Relaxed surfaces of UCrSO9 (P-1)

Miller indices refer to the conventional cell with roughly a = 6.6 Å, b = 7.0 Å, c = 8.1 Å, alpha = 88.1°, beta = 78.3°, gamma = 75.8°. A slab's termination, or an adsorbate's site, needn't be the most stable one. Unless it was free, the lattice is the bulk crystal's, which may come from another functional.

A (110) slab (6 Cr, 54 O, 6 S and 6 U atoms), relaxed in r2SCAN+rVV10:
72
Lattice="8.2613 0 0 -1.1273 8.0415 0 0 0 31.9783" pbc="T T F"
O 4.356 7.436 7.688
O -0.092 2.805 9.092
Cr 4.573 7.616 9.214
O 5.062 3.981 9.334
O 2.172 3.615 9.54
O 0.313 5.147 9.643
O 6.098 7.202 9.621
O 5.281 1.092 9.674
S 0.723 3.741 9.786
O 1.784 0.11 9.918
O 3.412 6.479 9.988
U 4.24 2.993 10.529
U -0.232 7.06 10.976
O 0.615 3.463 11.35
S 3.3 6.282 11.55
O 7.776 0.947 11.561
O 3.392 2.005 11.706
O 6.184 3.031 11.829
O 3.838 4.926 11.781
O 1.851 6.249 11.789
Cr 7.655 2.436 12.132
O 7.163 5.982 12.06
O 4.017 7.318 12.216
O 1.599 0.189 13.011
O -0.267 2.479 13.694
O 4.594 3.368 14.337
Cr 1.971 0.231 14.565
O 1.366 4.679 14.572
O 6.669 4.544 14.918
O 4.587 5.732 14.934
O 2.319 7.687 14.853
S 5.215 4.411 15.082
O 6.259 0.642 15.174
O 1.83 1.718 15.156
O -0.362 7.233 15.346
U 0.477 3.66 15.695
U 4.239 7.656 16.283
O 5.078 4.083 16.633
O 4.013 1.556 16.822
O 7.846 2.633 16.805
S -0.498 6.905 16.896
O 0.129 5.584 17.044
O 2.397 3.629 17.125
O 6.308 6.772 17.06
Cr 3.873 3.043 17.414
O 3.35 6.637 17.406
O 0.122 7.948 17.641
O 6.11 0.796 18.285
O 4.245 3.085 18.967
Cr 6.45 0.839 19.846
O 0.7 3.998 19.762
O 5.814 5.334 19.918
O 7.921 0.243 20.149
O 2.865 5.067 20.19
O 0.878 6.39 20.197
O 2.451 1.269 20.272
O 6.329 2.327 20.417
S 1.416 5.034 20.429
O 4.101 7.853 20.628
U 4.948 4.256 21.003
U 1.603 0.281 21.45
O 1.305 4.837 21.99
O 4.06 3.165 22.06
S 3.994 7.575 22.193
O 0.563 2.183 22.304
O 4.403 6.169 22.336
O 6.88 4.114 22.358
O 2.544 7.701 22.438
O -0.346 7.335 22.645
Cr 0.144 3.7 22.764
O 5.936 0.469 22.887
O 0.36 3.88 24.29

A (110) slab (8 Cr, 72 O, 8 S and 8 U atoms), relaxed in r2SCAN+rVV10 with the first 34 atoms held:
96
Lattice="8.2613 0 0 -1.1273 8.0415 0 0 0 37.2629" pbc="T T F"
O 1.855 1.738 15.119
S 5.205 4.399 15.099
O 6.235 0.633 15.197
O -0.379 7.274 15.329
U 0.473 3.668 15.65
U 4.243 7.648 16.329
O 5.096 4.042 16.649
O 7.87 2.641 16.781
O 3.989 1.537 16.86
S -0.489 6.917 16.879
O 0.159 5.604 16.997
O 2.404 3.648 17.058
O 6.322 6.764 17.059
Cr 3.853 3.038 17.413
O 3.382 6.634 17.476
O 0.129 7.956 17.632
O 6.159 0.831 18.279
O 4.158 3.099 18.984
O 0.799 4.015 19.631
Cr 6.464 0.892 19.85
O 5.808 5.337 19.786
O 7.913 0.281 20.205
O 2.867 5.207 20.204
O 0.769 6.367 20.266
O 6.328 2.393 20.403
S 1.417 5.054 20.384
O 2.446 1.288 20.482
O 4.094 7.928 20.614
U 4.946 4.322 20.934
U 1.583 0.262 21.613
O 1.308 4.697 21.934
O 0.201 2.192 22.144
O 4.082 3.296 22.066
S 3.985 7.572 22.164
O 4.382 7.407 7.674
O -0.09 2.78 9.089
Cr 4.594 7.589 9.201
O 5.065 3.949 9.304
O 2.174 3.592 9.531
O 0.315 5.121 9.641
O 6.119 7.177 9.611
O 5.298 1.064 9.658
S 0.726 3.716 9.781
O 1.8 0.087 9.908
O 3.434 6.453 9.974
U 4.249 2.964 10.504
U -0.212 7.041 10.972
O 0.621 3.435 11.346
S 3.319 6.252 11.536
O 7.781 0.921 11.555
O 3.408 1.98 11.69
O 6.188 3.008 11.81
O 3.854 4.895 11.763
O 1.869 6.22 11.77
Cr 7.655 2.41 12.121
O 7.183 5.969 12.063
O 4.035 7.285 12.207
O 1.636 0.174 12.996
O -0.282 2.451 13.687
O 4.583 3.361 14.349
O 1.335 4.684 14.504
Cr 1.986 0.238 14.556
O 6.655 4.548 14.913
O 2.316 7.673 14.89
O 4.562 5.714 14.981
O 4.628 6.256 22.282
O 2.534 7.423 22.35
O 6.874 4.298 22.373
Cr 0.07 3.691 22.707
O -0.406 7.287 22.759
O 5.733 0.569 22.914
O 2.338 1.479 23.576
O 0.419 3.755 24.266
Cr 2.661 1.519 25.142
O 5.155 4.686 25.056
O 2.006 6.002 25.2
O 4.129 0.921 25.453
O 7.32 5.751 25.493
O 5.335 7.076 25.5
O 6.909 1.95 25.573
O 2.536 3.009 25.708
S 5.87 5.719 25.727
O 1.434 0.495 25.917
U 1.141 4.93 26.291
U 6.068 0.966 26.759
O 5.756 5.518 27.289
O 0.255 3.842 27.355
S 1.33 0.213 27.482
O 5.018 2.866 27.604
O 0.613 6.85 27.622
O 8.142 0.337 27.732
O 3.071 4.794 27.652
O 4.124 8.022 27.959
Cr 4.595 4.382 28.062
O 2.146 1.15 28.174
O 4.808 4.564 29.589
